Relaxed structures from a DFT study of gaseous Al(tBu)Cl2; name: (tert-butyl)dichloroaluminium

They can include metastable forms and fragments. An ion may have rearranged or come apart. Learned potentials proposed many of the starting structures.

The neutral form of Al(tBu)Cl2 (1 Al, 4 C, 2 Cl and 9 H atoms, singlet), relaxed in ωB97X-D3(BJ):
16
pbc="F F F"
Al 1.469 -1.2 0.05
C -1.353 -0.773 0.065
C -0.04 0.022 -0.033
C 0.085 0.956 1.187
C -0.007 0.846 -1.328
H -1.495 -1.445 -0.798
H -2.217 -0.083 0.089
H -1.394 -1.388 0.979
H 1.009 1.559 1.157
H -0.764 1.666 1.215
H 0.074 0.398 2.139
H -0.098 0.209 -2.224
H 0.928 1.42 -1.428
H -0.846 1.567 -1.347
Cl 3.128 -1.036 -1.21
Cl 1.524 -2.719 1.485

The cation of Al(tBu)Cl2 (1 Al, 4 C, 2 Cl and 9 H atoms, charge +1, doublet), relaxed in ωB97X-D3(BJ):
16
pbc="F F F"
Al -1.759 -0.531 -0.319
C 1.126 -0.596 -1.034
C 0.261 0.12 -0.04
C -0.004 -0.581 1.292
C 0.287 1.619 -0.034
H 1.01 -0.194 -2.052
H 2.181 -0.411 -0.745
H 0.971 -1.684 -1.044
H -0.206 -1.666 1.204
H -0.76 -0.08 1.925
H 0.941 -0.524 1.872
H -0.459 2.066 0.637
H 1.289 1.929 0.327
H 0.179 2.04 -1.045
Cl -1.916 -2.356 -1.206
Cl -3.14 0.849 0.261

The anion of Al(tBu)Cl2 (1 Al, 4 C, 2 Cl and 9 H atoms, charge -1, doublet), relaxed in ωB97X-D3(BJ):
16
pbc="F F F"
Al 1.195 -1.398 0.844
C -1.51 -0.426 0.345
C -0.058 0.016 0.138
C 0.188 1.34 0.869
C 0.206 0.206 -1.361
H -1.717 -1.383 -0.165
H -2.223 0.328 -0.054
H -1.743 -0.567 1.416
H 1.23 1.681 0.745
H -0.477 2.143 0.483
H -0.001 1.247 1.953
H 0.041 -0.729 -1.922
H 1.246 0.524 -1.55
H -0.467 0.981 -1.791
Cl 3.257 -0.726 0.388
Cl 0.833 -3.237 -0.337
